Relaxed point defects in WTa8N9 (R3m)

Each is one defect in a periodic cell, named by the atoms that it adds and removes. Nearby atoms may have rearranged, and its site needn't be the most stable one. Unless it was free, the lattice is the bulk crystal's, which may come from another functional.

One interstitial H atom (HN18Ta16W2), relaxed in r2SCAN with the lattice free:
37
Lattice="-4.4117 -2.5469 -11.4974 0.0006 -0.0003 -17.2462 4.4118 -2.5472 22.9948" pbc="T T T"
N -1.493 -0.89 -18.703
Ta -1.491 -2.56 -17.285
W -0.026 -0.02 -17.284
N -1.494 -0.866 -15.854
Ta -1.489 -2.574 -14.411
Ta -0.028 -0.019 -14.419
N -1.494 -0.867 -12.98
Ta -1.503 -2.57 -11.537
Ta -0.024 -0.021 -11.536
N -1.492 -0.864 -10.092
Ta -1.488 -2.497 -8.665
W -0.022 -0.022 -8.655
N -0.005 -3.408 -7.206
N -1.493 -0.865 -7.23
N 1.449 -0.871 -7.227
Ta -1.487 -2.577 -5.791
Ta 1.441 -2.575 -5.788
Ta -0.023 -0.021 -5.793
N -0.027 -3.419 -4.356
N -1.495 -0.894 -4.373
N 1.449 -0.871 -4.351
Ta -1.504 -2.576 -2.916
Ta 1.454 -2.57 -2.914
Ta 0.028 -0.051 -2.912
N -0.026 -3.419 -1.483
N 1.448 -0.871 -1.474
Ta 1.444 -2.56 -0.04
N -0.028 -3.423 1.406
N 1.421 -0.855 1.373
Ta 1.388 -2.609 2.833
H 2.909 -1.714 2.817
N -0.028 -3.421 4.268
N 1.426 -0.858 4.279
Ta 1.458 -2.57 5.706
N -0.003 -3.405 7.124
N 1.447 -0.87 7.148
Ta 1.449 -2.556 8.582
